Relaxed structures from a DFT study of these cases:
- an O vacancy with added 2 H near the interface of amorphous Al2O3 on bixbyite In2O3(001)
- an O vacancy near the interface of amorphous Al2O3 on bixbyite In2O3(001)

They can include metastable forms and reference structures, such as a clean host or a free molecule. Learned potentials proposed many of the starting structures, and made any amorphous part.

A periodic cell (Al44H2In48O137, charge +2), relaxed in r2SCAN:
231
Lattice="10.1571 0 0 0 10.1571 0 0 0 26.5713" pbc="T T T"
O 6.54 4.08 0.089
O 1.99 4.537 0.313
O 3.893 9.48 0.336
In 2.683 7.79 0.962
In 7.894 2.719 1.115
In 0.096 4.977 1.091
In 0.221 9.848 1.075
In 5.3 0.583 1.248
In 2.721 2.79 1.25
In 5.35 5.443 1.249
In 7.613 7.766 1.152
O 9.318 1.26 2.084
O 1.204 6.457 2.142
O 6.316 9.109 2.133
O 4.223 4.037 2.228
O 4.011 6.8 2.332
O 1.726 9.18 2.414
O 3.673 1.339 2.546
O 8.752 4.15 2.479
O 6.795 6.347 2.521
O 9.081 8.675 2.47
O 6.515 1.757 2.616
O 1.381 3.639 2.691
In 7.826 0.134 3.319
In 2.663 5.255 3.308
In 9.981 2.682 3.68
In 0.48 7.769 3.652
In 5.518 7.767 3.662
In 4.925 2.68 3.761
In 2.666 0.159 3.99
In 7.789 5.229 4.054
O 1.346 1.7 4.831
O 6.444 3.684 4.828
O 9.104 6.813 4.804
O 4.002 8.725 4.763
O 8.743 1.272 4.864
O 3.656 4.144 4.901
O 1.73 6.356 4.884
O 6.789 9.198 4.856
O 6.313 6.443 5.233
O 1.249 9.11 5.211
O 4.097 1.338 5.279
O 9.202 4.032 5.26
In 0.146 0.49 6.209
In 2.679 2.708 6.206
In 7.774 2.693 6.216
In 5.213 4.905 6.224
In 0.153 5.587 6.209
In 2.667 7.779 6.209
In 7.746 7.777 6.197
In 5.222 9.961 6.2
O 6.333 1.354 7.176
O 1.26 4.049 7.196
O 4.098 6.443 7.205
O 9.178 9.114 7.177
O 1.709 1.279 7.579
O 9.101 1.715 7.638
O 6.784 4.12 7.555
O 8.719 6.359 7.56
O 6.402 8.736 7.633
O 3.635 9.202 7.557
O 4.01 3.666 7.666
O 1.329 6.821 7.654
In 7.745 0.151 8.381
In 2.677 5.247 8.404
In 0.49 2.694 8.728
In 5.557 2.697 8.736
In 9.93 7.779 8.744
In 4.851 7.795 8.75
In 2.66 0.162 9.094
In 7.749 5.24 9.074
O 9.109 3.661 9.835
O 6.771 1.259 9.929
O 4.008 1.735 9.913
O 6.391 6.817 9.881
O 1.302 8.749 9.909
O 8.693 9.197 9.944
O 1.711 4.13 9.961
O 3.611 6.381 9.972
O 6.35 4.053 10.304
O 9.165 6.434 10.348
O 4.061 9.152 10.342
O 1.236 1.358 10.363
In 7.772 2.677 11.211
In 0.148 4.883 11.236
In 5.185 0.546 11.292
In 2.674 2.699 11.293
In 5.209 5.585 11.258
In 2.651 7.816 11.291
In 7.708 7.771 11.281
In 0.092 9.974 11.28
O 4.107 4.046 12.184
O 6.256 9.132 12.227
O 9.151 1.33 12.343
O 1.212 6.416 12.357
O 6.42 1.821 12.637
O 8.77 4.081 12.556
O 1.367 3.663 12.728
O 6.712 6.34 12.71
O 3.969 6.863 12.697
O 9.051 8.749 12.661
O 1.637 9.165 12.728
O 3.603 1.339 12.821
In 7.641 0.113 13.431
In 2.686 5.278 13.412
In 10.004 2.687 13.783
In 4.896 2.773 13.813
In 0.359 7.718 13.783
In 5.429 7.828 13.821
In 7.879 5.168 14.056
In 2.546 0.162 14.236
O 3.862 4.347 14.822
O 8.936 6.823 14.798
O 6.951 8.898 14.894
O 4.106 9.07 14.925
O 8.584 1.173 15.135
O 1.041 1.493 15.074
O 6.598 3.687 15.064
O 5.762 1.268 15.19
O 9.193 3.886 15.312
O 2.072 6.306 15.396
O 0.805 9.153 15.394
O 6.303 6.367 15.621
Al 7.196 2.101 15.728
Al 7.655 7.582 15.742
Al 4.79 0.091 16.058
Al 9.974 0.461 16.063
O 3.323 1.086 16.28
Al 3.059 4.835 16.314
H 1.14 8.848 16.265
O 1.576 3.794 16.364
Al 6.085 4.786 16.392
Al 10.061 4.423 16.714
Al 1.945 2.063 16.76
Al 1.478 6.747 17.017
H 9.153 9.553 17.031
O 4.649 4.081 17.151
O 10.066 6.078 17.248
O 7.559 4.77 17.441
O 0.62 1.12 17.547
O 7.198 2.019 17.49
O 7.974 7.743 17.458
O 5.627 9.72 17.521
O 2.775 5.856 17.803
O 1.196 8.292 17.911
O 9.724 3.673 18.351
Al 7.885 6.238 18.4
Al 9.511 8.293 18.379
O 2.445 2.783 18.474
Al 7.953 3.279 18.521
Al 4.168 3.184 18.593
Al 6.436 0.776 18.668
Al 5.732 8.277 18.711
O 4.008 7.952 18.881
O 6.276 6.578 19.103
Al 0.693 0.748 19.302
O 4.919 1.701 19.3
Al 2.435 8.63 19.26
Al 1.09 3.568 19.394
Al 3.299 6.149 19.513
O 8.996 6.962 19.6
O 9.596 9.636 19.575
O 2.351 0.172 19.692
O 6.83 3.906 19.698
O 4.265 4.525 19.729
O 6.701 9.418 19.675
O 7.664 1.506 19.911
O 0.341 2.192 20.278
O 1.835 4.869 20.291
O 2.039 7.293 20.3
Al 5.945 5.371 20.523
Al 8.146 9.897 20.722
Al 3.951 0.955 20.759
Al 6.529 2.601 20.944
O 4.404 6.411 21.097
Al 8.604 6.825 21.352
O 3.129 2.409 21.523
Al 3.755 4.121 21.474
O 5.59 1.238 21.71
Al 9.361 2.315 21.696
O 7.294 5.729 21.66
Al 1.644 6.143 21.688
O 5.492 3.974 21.809
O 7.886 8.418 21.834
O 3.736 9.527 21.755
O 9.136 0.578 22.036
O 7.824 3.014 22.068
O 10.056 6.116 22.096
Al 4.016 7.753 22.201
O 0.212 3.425 22.613
O 2.587 4.657 22.685
O 1.473 0.987 22.943
Al 1.885 2.859 22.883
O 2.434 7.334 22.856
Al 6.941 4.277 23.086
Al 2.931 0.026 23.195
Al 10.155 0.077 23.418
Al 6.94 8.323 23.389
Al 5.739 1.208 23.48
Al 9.966 4.972 23.495
O 5.218 7.788 23.506
O 0.124 8.571 23.944
O 6.909 10.055 23.994
O 4.106 0.962 24.097
O 6.18 2.762 24.139
O 6.127 5.447 24.141
O 8.416 4.687 24.182
O 7.963 7.384 24.443
O 0.91 5.862 24.591
Al 1.778 7.713 24.552
O 2.519 9.362 24.64
O 1.745 3.147 24.652
O 9.509 1.08 24.783
Al 4.847 6.391 24.906
Al 2.382 4.89 25.217
Al 7.476 5.8 25.298
Al 7.939 0.388 25.391
O 4.161 4.61 25.356
Al 9.454 7.798 25.411
O 3.153 6.822 25.457
Al 0.506 2.261 25.592
Al 5.312 3.276 25.59
Al 3.247 0.487 25.751
O 6.037 6.76 26.293
O 0.895 8.093 26.315
O 8.619 9.177 26.312
O 4.246 2.018 26.429
O 1.614 1.169 26.537
O 6.943 1.227 26.504
O 9.62 3.252 26.547
O 8.808 6.361 26.548

A periodic cell (Al44H2In48O137, charge +2), relaxed in r2SCAN:
231
Lattice="10.1571 0 0 0 10.1571 0 0 0 26.5713" pbc="T T T"
O 6.493 4.038 0.108
O 1.957 4.506 0.291
O 3.871 9.462 0.342
In 2.667 7.772 0.964
In 7.867 2.692 1.123
In 0.078 4.953 1.105
In 0.204 9.828 1.07
In 2.703 2.775 1.248
In 7.599 7.75 1.151
In 5.283 0.564 1.25
In 5.353 5.429 1.276
O 9.31 1.239 2.092
O 1.195 6.439 2.146
O 6.305 9.094 2.139
O 4.202 4.026 2.231
O 4.002 6.79 2.338
O 1.714 9.173 2.415
O 3.661 1.331 2.549
O 8.73 4.13 2.492
O 6.792 6.339 2.535
O 9.07 8.656 2.472
O 6.5 1.739 2.623
O 1.366 3.632 2.69
In 7.822 0.121 3.326
In 2.653 5.245 3.318
In 9.971 2.671 3.687
In 0.478 7.764 3.657
In 5.513 7.762 3.675
In 4.919 2.675 3.767
In 2.66 0.154 3.996
In 7.792 5.226 4.07
O 1.346 1.703 4.838
O 6.441 3.679 4.84
O 9.107 6.813 4.817
O 4.002 8.727 4.769
O 8.738 1.268 4.875
O 3.657 4.144 4.909
O 1.732 6.358 4.891
O 6.788 9.195 4.866
O 6.319 6.443 5.246
O 1.248 9.11 5.219
O 4.099 1.337 5.285
O 9.206 4.033 5.273
In 0.151 0.496 6.221
In 2.684 2.711 6.216
In 7.777 2.696 6.231
In 5.218 4.905 6.235
In 0.159 5.59 6.223
In 2.672 7.781 6.218
In 7.754 7.784 6.211
In 5.229 9.968 6.211
O 6.338 1.361 7.198
O 1.271 4.056 7.21
O 4.109 6.449 7.213
O 9.182 9.125 7.194
O 1.717 1.287 7.586
O 6.797 4.132 7.574
O 8.731 6.371 7.575
O 6.418 8.745 7.649
O 3.647 9.207 7.559
O 9.111 1.729 7.653
O 4.023 3.669 7.676
O 1.34 6.825 7.665
In 7.756 0.168 8.406
In 2.692 5.253 8.421
In 0.501 2.707 8.745
In 5.575 2.717 8.762
In 4.87 7.801 8.759
In 9.947 7.795 8.758
In 2.683 0.178 9.095
In 7.765 5.259 9.092
O 4.024 1.752 9.93
O 9.126 3.68 9.866
O 6.415 6.842 9.92
O 1.324 8.773 9.9
O 6.797 1.293 9.957
O 1.728 4.139 9.979
O 3.641 6.386 9.978
O 8.718 9.224 9.968
O 6.375 4.083 10.331
O 4.094 9.171 10.335
O 1.258 1.376 10.366
O 9.179 6.451 10.362
In 5.203 0.564 11.305
In 2.684 2.701 11.318
In 7.795 2.721 11.256
In 0.163 4.895 11.258
In 5.247 5.616 11.293
In 2.681 7.836 11.275
In 7.744 7.798 11.305
In 0.125 10.005 11.296
O 4.135 4.056 12.182
O 6.29 9.161 12.241
O 1.236 6.444 12.32
O 9.191 1.383 12.368
O 8.786 4.136 12.627
O 6.438 1.847 12.661
O 4.021 6.905 12.691
O 9.093 8.771 12.689
O 1.689 9.197 12.691
O 3.637 1.338 12.848
O 1.385 3.677 12.751
O 6.769 6.386 12.794
In 7.685 0.171 13.41
In 2.723 5.3 13.368
In 4.911 2.79 13.832
In 0.433 7.739 13.789
In 10.016 2.766 13.874
In 5.477 7.868 13.854
In 7.987 5.308 14.149
In 2.582 0.114 14.259
O 3.891 4.385 14.815
O 6.977 8.982 14.897
O 1.091 1.468 15.049
O 8.953 6.994 14.976
O 4.157 9.088 15.008
O 6.72 3.709 15.085
O 8.681 1.221 15.158
O 5.785 1.329 15.241
O 2.003 6.338 15.227
O 9.383 4.199 15.355
O 0.987 8.945 15.473
O 5.778 6.317 15.629
Al 7.255 2.087 15.764
Al 8.105 8.203 15.929
Al 10.152 0.302 15.982
Al 4.782 0.178 16.112
O 3.327 1.166 16.29
Al 3.061 4.968 16.277
H 6.115 6.953 16.294
O 1.632 3.892 16.415
Al 5.994 4.705 16.361
Al 1.636 7.403 16.637
H 9.02 9.361 16.675
Al 1.919 2.111 16.753
Al 0.102 4.802 16.75
O 4.597 4.02 17.135
O 7.479 4.917 17.41
O 0.167 6.532 17.387
O 7.238 7.685 17.372
O 0.582 1.077 17.497
O 7.308 2.074 17.533
O 2.873 6.173 17.595
O 5.582 9.854 17.593
O 1.543 8.586 17.989
O 9.775 3.934 18.309
Al 8.02 3.467 18.408
Al 7.737 6.364 18.428
O 2.426 2.759 18.476
Al 4.149 3.153 18.583
Al 5.867 8.276 18.641
Al 6.524 0.798 18.725
Al 0.254 7.689 18.994
O 4.151 7.951 19.061
Al 0.735 0.636 19.233
O 6.262 6.569 19.343
Al 2.67 8.774 19.34
O 5.015 1.78 19.376
Al 1.077 3.551 19.377
Al 3.29 6.154 19.37
O 4.292 4.553 19.644
O 8.977 6.785 19.631
O 6.835 9.382 19.615
O 9.796 9.389 19.625
O 2.466 0.3 19.741
O 6.931 3.86 19.703
O 7.735 1.409 20.023
O 0.277 2.133 20.132
O 1.749 7.381 20.126
O 1.857 4.934 20.162
Al 5.986 5.243 20.523
Al 8.265 9.762 20.675
Al 3.929 1.015 20.788
Al 6.494 2.525 20.92
O 4.069 6.3 21.147
Al 3.701 4.239 21.427
Al 8.555 6.715 21.407
Al 9.254 2.226 21.55
O 3.088 2.487 21.484
O 5.527 1.205 21.736
O 7.257 5.632 21.743
Al 1.657 6.135 21.663
O 3.704 9.478 21.743
O 5.439 3.943 21.763
O 7.889 8.33 21.826
O 9.179 0.495 22.005
O 7.752 2.917 22.099
O 10.062 6.062 22.067
Al 3.976 7.721 22.226
O 0.146 3.361 22.453
O 2.463 4.67 22.638
Al 1.816 2.843 22.811
O 2.349 7.384 22.811
O 1.487 0.97 22.939
Al 6.934 4.205 23.103
Al 2.918 10.142 23.198
Al 0.001 0.068 23.415
Al 6.936 8.282 23.379
Al 5.727 1.171 23.489
Al 9.989 4.884 23.459
O 5.217 7.71 23.475
O 0.095 8.562 23.958
O 6.896 10.009 23.989
O 4.096 0.914 24.105
O 6.153 2.723 24.154
O 8.434 4.635 24.174
O 6.123 5.37 24.174
O 7.948 7.337 24.438
Al 1.736 7.698 24.541
O 1.602 3.194 24.578
O 0.86 5.874 24.581
O 2.497 9.334 24.648
O 9.485 1.06 24.777
Al 4.83 6.323 24.91
Al 2.326 4.892 25.198
O 4.099 4.563 25.291
Al 7.485 5.753 25.29
Al 7.925 0.351 25.387
O 3.128 6.789 25.416
Al 9.441 7.754 25.407
Al 0.46 2.256 25.583
Al 5.272 3.26 25.582
Al 3.226 0.465 25.751
O 6.012 6.722 26.294
O 0.879 8.069 26.325
O 8.604 9.138 26.307
O 4.221 1.998 26.428
O 1.596 1.173 26.51
O 6.934 1.181 26.513
O 9.585 3.23 26.567
O 8.788 6.328 26.555

A periodic cell (Al44H2In48O137, charge +2), relaxed in r2SCAN:
231
Lattice="10.1571 0 0 0 10.1571 0 0 0 26.5713" pbc="T T T"
O 6.506 4.066 0.115
O 1.968 4.542 0.301
O 3.873 9.49 0.33
In 2.67 7.797 0.948
In 7.876 2.717 1.113
In 0.075 4.984 1.08
In 7.588 7.772 1.138
In 0.204 9.854 1.057
In 5.286 0.59 1.234
In 2.702 2.794 1.235
In 5.335 5.445 1.252
O 9.305 1.257 2.086
O 1.186 6.457 2.139
O 6.293 9.113 2.131
O 4.199 4.043 2.231
O 3.99 6.806 2.327
O 1.705 9.184 2.407
O 3.655 1.342 2.54
O 8.735 4.151 2.482
O 6.779 6.354 2.524
O 9.06 8.675 2.464
O 6.497 1.756 2.62
O 1.367 3.637 2.688
In 7.808 0.131 3.309
In 2.642 5.256 3.299
In 0.458 7.77 3.639
In 9.964 2.681 3.668
In 5.499 7.769 3.654
In 4.904 2.679 3.753
In 2.648 0.159 3.977
In 7.771 5.229 4.048
O 1.326 1.7 4.83
O 6.422 3.685 4.827
O 9.087 6.812 4.804
O 3.983 8.722 4.761
O 8.726 1.267 4.859
O 3.634 4.145 4.903
O 1.709 6.352 4.883
O 6.774 9.194 4.855
O 6.29 6.441 5.236
O 1.23 9.107 5.206
O 4.074 1.336 5.276
O 9.183 4.029 5.261
In 0.127 0.486 6.195
In 2.659 2.707 6.199
In 7.754 2.687 6.202
In 5.19 4.901 6.217
In 0.135 5.583 6.205
In 2.644 7.773 6.2
In 7.727 7.772 6.191
In 5.202 9.957 6.188
O 6.315 1.349 7.157
O 1.24 4.045 7.208
O 4.07 6.431 7.211
O 9.167 9.106 7.182
O 3.612 9.194 7.55
O 1.689 1.272 7.579
O 9.085 1.713 7.628
O 6.761 4.111 7.559
O 8.7 6.355 7.557
O 6.384 8.732 7.633
O 3.988 3.66 7.668
O 1.314 6.814 7.661
In 7.74 0.143 8.359
In 2.655 5.236 8.414
In 0.472 2.678 8.723
In 5.538 2.69 8.721
In 4.825 7.778 8.732
In 9.912 7.772 8.745
In 2.625 0.143 9.084
In 7.724 5.232 9.065
O 9.095 3.654 9.833
O 6.767 1.26 9.881
O 3.987 1.725 9.912
O 6.367 6.805 9.861
O 1.285 8.731 9.921
O 1.698 4.106 9.982
O 3.594 6.353 10.001
O 8.684 9.206 9.964
O 6.32 4.043 10.33
O 9.134 6.421 10.333
O 4.033 9.123 10.316
O 1.196 1.331 10.371
In 5.194 0.486 11.214
In 7.783 2.657 11.189
In 0.12 4.886 11.235
In 2.633 2.659 11.294
In 5.204 5.601 11.267
In 2.631 7.814 11.313
In 7.678 7.77 11.255
In 0.091 9.923 11.329
O 6.233 9.111 12.216
O 4.094 4.054 12.279
O 1.208 6.4 12.32
O 9.155 1.297 12.4
O 6.438 1.722 12.525
O 8.739 4.086 12.568
O 6.683 6.399 12.693
O 3.965 6.886 12.733
O 9.034 8.624 12.686
O 3.546 1.308 12.783
O 1.368 3.662 12.755
O 1.597 9.121 12.768
In 7.654 0.072 13.413
In 2.683 5.286 13.35
In 4.95 2.663 13.641
In 9.96 2.75 13.784
In 0.268 7.583 13.859
In 5.402 7.891 13.898
In 7.758 5.256 14.031
In 2.439 0.162 14.252
O 6.344 3.892 14.758
O 7.056 8.783 14.823
O 4.149 9.297 14.947
O 0.89 1.467 15.038
O 9.41 5.989 14.969
O 5.837 1.493 15.137
O 3.631 4.682 15.121
O 8.347 0.834 15.348
O 1.805 6.724 15.338
O 8.777 3.418 15.418
O 0.528 9.031 15.483
O 5.751 6.426 15.561
Al 7.317 2.351 15.752
Al 5.25 4.762 15.866
Al 4.729 0.456 15.999
Al 9.932 0.39 16.109
O 3.223 1.363 16.117
O 1.161 4.024 16.098
Al 2.39 5.295 16.246
H 6.285 6.915 16.239
Al 9.595 4.744 16.424
Al 7.389 9.316 16.433
Al 1.765 2.285 16.64
Al 1.098 7.76 16.617
O 5.099 3.727 17.175
H 8.836 9.627 17.202
O 5.931 10.127 17.229
O 7.933 5.107 17.257
O 7.101 7.826 17.368
O 0.579 1.185 17.507
O 7.41 2.181 17.539
O 9.926 6.987 17.528
O 2.729 5.995 17.747
O 1.566 8.723 18.001
O 2.423 3 18.244
O 9.812 3.987 18.246
Al 8.118 6.6 18.222
Al 8.027 3.65 18.331
Al 4.201 3.207 18.507
Al 6.578 0.941 18.689
Al 5.966 8.083 18.798
O 4.221 7.984 18.981
Al 0.258 7.878 19.131
Al 0.784 0.742 19.242
O 4.987 1.756 19.312
Al 1.075 3.683 19.277
O 6.514 6.491 19.295
Al 2.747 8.819 19.306
Al 3.238 6.112 19.414
O 6.782 9.454 19.543
O 4.321 4.567 19.639
O 2.529 0.366 19.701
O 6.987 3.848 19.691
O 9.826 9.538 19.689
O 9.02 6.967 19.765
O 7.742 1.41 20.064
O 0.359 2.247 20.135
O 1.797 7.471 20.136
O 1.862 4.976 20.221
Al 6.117 5.229 20.463
Al 8.237 9.845 20.681
Al 3.975 1.061 20.762
Al 6.567 2.557 20.94
O 4.068 6.359 21.124
Al 3.762 4.268 21.424
O 3.136 2.521 21.488
Al 8.557 6.79 21.459
Al 9.322 2.293 21.553
O 5.56 1.251 21.728
O 5.5 3.979 21.746
Al 1.673 6.161 21.695
O 3.728 9.511 21.727
O 7.29 5.667 21.775
O 7.834 8.412 21.833
O 9.192 0.562 22.019
O 7.811 2.97 22.115
O 10.077 6.119 22.111
Al 3.979 7.755 22.222
O 0.189 3.413 22.503
O 2.539 4.703 22.668
Al 1.867 2.891 22.815
O 2.362 7.418 22.827
O 1.505 1.012 22.929
Al 6.954 4.259 23.096
Al 2.933 0.023 23.178
Al 0.018 0.111 23.408
Al 6.917 8.339 23.39
Al 5.736 1.218 23.483
Al 9.988 4.929 23.475
O 5.206 7.75 23.49
O 0.099 8.599 23.953
O 6.891 10.057 24.003
O 4.108 0.947 24.097
O 6.161 2.767 24.149
O 8.438 4.677 24.196
O 6.122 5.407 24.178
O 7.945 7.383 24.43
Al 1.744 7.736 24.543
O 1.669 3.202 24.6
O 0.881 5.892 24.596
O 2.498 9.377 24.634
O 9.505 1.088 24.785
Al 4.837 6.372 24.91
Al 2.346 4.912 25.202
O 4.124 4.614 25.35
Al 7.486 5.798 25.285
Al 7.937 0.393 25.383
O 3.136 6.834 25.428
Al 9.439 7.799 25.398
Al 0.484 2.284 25.574
Al 5.289 3.294 25.584
Al 3.234 0.495 25.736
O 6.022 6.763 26.297
O 0.88 8.106 26.319
O 8.603 9.175 26.306
O 4.231 2.027 26.422
O 1.605 1.196 26.518
O 6.942 1.216 26.511
O 8.792 6.367 26.547
O 9.602 3.252 26.56

A periodic cell (Al44H2In48O137, charge +4), relaxed in r2SCAN:
231
Lattice="10.1571 0 0 0 10.1571 0 0 0 26.5713" pbc="T T T"
O 6.511 4.065 0.098
O 1.965 4.479 0.311
O 3.881 9.462 0.336
In 2.675 7.786 0.987
In 7.878 2.703 1.132
In 0.091 4.946 1.142
In 0.215 9.848 1.089
In 7.625 7.761 1.177
In 5.288 0.564 1.26
In 2.71 2.761 1.283
In 5.375 5.439 1.308
O 9.313 1.256 2.088
O 1.211 6.449 2.142
O 6.315 9.1 2.137
O 4.212 4.025 2.228
O 4.014 6.795 2.345
O 1.721 9.181 2.414
O 8.731 4.136 2.494
O 6.81 6.352 2.543
O 9.085 8.675 2.474
O 3.667 1.323 2.554
O 6.504 1.746 2.619
O 1.365 3.64 2.7
In 7.821 0.131 3.332
In 2.663 5.252 3.328
In 9.971 2.677 3.7
In 0.479 7.764 3.663
In 5.514 7.774 3.682
In 4.923 2.674 3.774
In 2.659 0.157 4.008
In 7.79 5.229 4.079
O 1.342 1.703 4.843
O 6.439 3.686 4.833
O 9.101 6.817 4.81
O 3.996 8.731 4.775
O 8.738 1.271 4.872
O 3.653 4.143 4.905
O 1.726 6.36 4.893
O 6.783 9.202 4.864
O 6.309 6.447 5.242
O 1.241 9.113 5.216
O 4.089 1.342 5.288
O 9.201 4.033 5.273
In 0.143 0.494 6.217
In 2.673 2.714 6.215
In 7.769 2.696 6.221
In 5.206 4.913 6.225
In 0.149 5.593 6.219
In 2.66 7.787 6.217
In 7.741 7.784 6.203
In 5.215 9.969 6.209
O 6.328 1.363 7.179
O 1.257 4.058 7.21
O 4.092 6.453 7.207
O 9.174 9.121 7.188
O 1.702 1.286 7.599
O 9.097 1.722 7.645
O 6.778 4.128 7.559
O 8.716 6.37 7.557
O 6.397 8.748 7.642
O 3.624 9.215 7.574
O 4.003 3.676 7.668
O 1.327 6.836 7.67
In 7.745 0.158 8.374
In 2.676 5.258 8.398
In 0.486 2.698 8.731
In 5.553 2.711 8.723
In 4.835 7.808 8.747
In 9.926 7.796 8.742
In 2.651 0.176 9.11
In 7.739 5.256 9.061
O 9.117 3.686 9.829
O 6.778 1.274 9.92
O 4.011 1.76 9.924
O 6.381 6.834 9.871
O 1.287 8.767 9.947
O 1.718 4.141 9.973
O 3.601 6.386 9.979
O 8.694 9.227 9.966
O 6.337 4.062 10.317
O 9.149 6.455 10.326
O 1.235 1.372 10.409
O 4.033 9.161 10.367
In 5.207 0.544 11.247
In 7.787 2.691 11.178
In 0.167 4.94 11.203
In 5.209 5.617 11.24
In 2.681 2.738 11.285
In 2.616 7.81 11.296
In 7.708 7.784 11.258
In 0.089 9.966 11.311
O 6.252 9.141 12.222
O 4.104 4.106 12.256
O 1.183 6.45 12.333
O 9.164 1.331 12.376
O 8.798 4.104 12.519
O 6.455 1.819 12.612
O 6.729 6.361 12.691
O 3.967 6.898 12.684
O 9.034 8.714 12.704
O 3.639 1.391 12.798
O 1.447 3.704 12.793
O 1.578 9.167 12.854
In 7.647 0.112 13.404
In 2.699 5.362 13.454
In 10.022 2.744 13.71
In 4.963 2.83 13.717
In 5.427 7.841 13.802
In 0.305 7.694 13.895
In 7.922 5.215 14.01
In 2.622 0.205 14.157
O 4.119 4.615 14.942
O 6.912 8.98 14.911
O 4.083 9.075 14.942
O 1.031 1.436 15.031
O 6.665 3.706 15.003
O 8.865 6.776 14.997
O 1.805 6.568 15.085
O 8.494 1.254 15.165
O 5.663 1.358 15.166
O 9.341 4.012 15.241
O 6.166 6.445 15.514
Al 7.096 2.121 15.746
Al 7.533 7.626 15.77
O 10.106 9.041 15.752
Al 9.906 0.597 15.935
Al 4.755 0.14 16.026
Al 5.894 4.825 16.154
O 3.28 1.099 16.26
O 1.697 3.772 16.291
Al 3.256 4.578 16.445
H 0.563 8.822 16.517
Al 0.07 4.527 16.608
Al 1.878 1.981 16.727
Al 1.885 6.967 16.764
O 4.722 3.846 17.213
O 7.408 4.909 17.339
O 0.453 6.067 17.446
O 0.472 1.059 17.504
O 7.175 2.064 17.516
O 3.2 5.996 17.536
O 7.405 7.812 17.532
O 5.609 9.899 17.496
O 1.688 8.475 17.575
O 9.645 3.692 18.138
Al 7.856 3.471 18.349
O 2.337 2.707 18.437
Al 7.597 6.308 18.399
Al 5.875 8.399 18.482
Al 4.074 3.063 18.649
Al 6.434 0.833 18.711
H 9.248 8.99 18.848
O 4.145 8.068 18.902
O 5.995 6.423 19.149
Al 2.501 8.644 19.11
Al 0.664 0.621 19.25
Al 0.449 6.277 19.21
Al 4.08 6.276 19.203
Al 0.883 3.392 19.272
O 4.897 1.681 19.38
O 8.887 6.576 19.618
O 9.518 9.552 19.587
O 2.316 0.128 19.69
O 6.839 3.902 19.711
O 4.021 4.478 19.708
O 6.671 9.413 19.661
O 7.623 1.432 20.01
O 1.12 4.901 20.043
O 1.725 7.269 20.029
O 0.211 2.056 20.177
Al 6.014 5.301 20.693
Al 3.969 0.892 20.813
Al 8.039 9.866 20.773
Al 6.516 2.551 20.963
O 4.416 6.424 21.059
Al 3.763 4.03 21.447
O 3.098 2.357 21.497
Al 8.563 6.767 21.462
Al 9.278 2.236 21.64
Al 1.653 6.145 21.66
O 5.57 1.205 21.757
O 5.462 3.931 21.795
O 7.299 5.667 21.793
O 7.816 8.355 21.821
O 3.731 9.489 21.76
O 9.117 0.5 22.026
O 7.779 2.957 22.108
O 10.068 6.138 22.104
Al 4.06 7.739 22.214
O 2.451 4.653 22.369
O 0.152 3.377 22.494
Al 1.799 2.799 22.807
O 2.433 7.343 22.755
O 1.451 0.949 22.915
Al 6.984 4.173 23.21
Al 2.908 10.152 23.2
Al 10.137 0.049 23.429
Al 6.931 8.29 23.44
Al 5.723 1.167 23.526
Al 10.002 4.907 23.483
O 5.227 7.729 23.523
O 0.118 8.541 23.935
O 6.904 10.02 24.011
O 4.075 0.949 24.094
O 6.173 2.725 24.168
O 8.465 4.639 24.218
O 6.157 5.389 24.179
O 7.981 7.338 24.439
O 0.953 5.85 24.528
Al 1.771 7.681 24.544
O 1.659 3.203 24.55
O 2.522 9.318 24.631
O 9.494 1.079 24.765
Al 4.853 6.325 24.927
O 4.117 4.55 25.234
Al 2.363 4.9 25.259
Al 7.495 5.767 25.341
Al 7.94 0.38 25.41
O 3.151 6.777 25.431
Al 9.457 7.782 25.428
Al 0.488 2.278 25.581
Al 5.28 3.254 25.612
Al 3.228 0.467 25.759
O 6.033 6.724 26.302
O 0.905 8.061 26.3
O 8.625 9.164 26.309
O 4.225 1.999 26.432
O 1.605 1.173 26.494
O 6.926 1.216 26.504
O 9.6 3.245 26.555
O 8.815 6.348 26.563
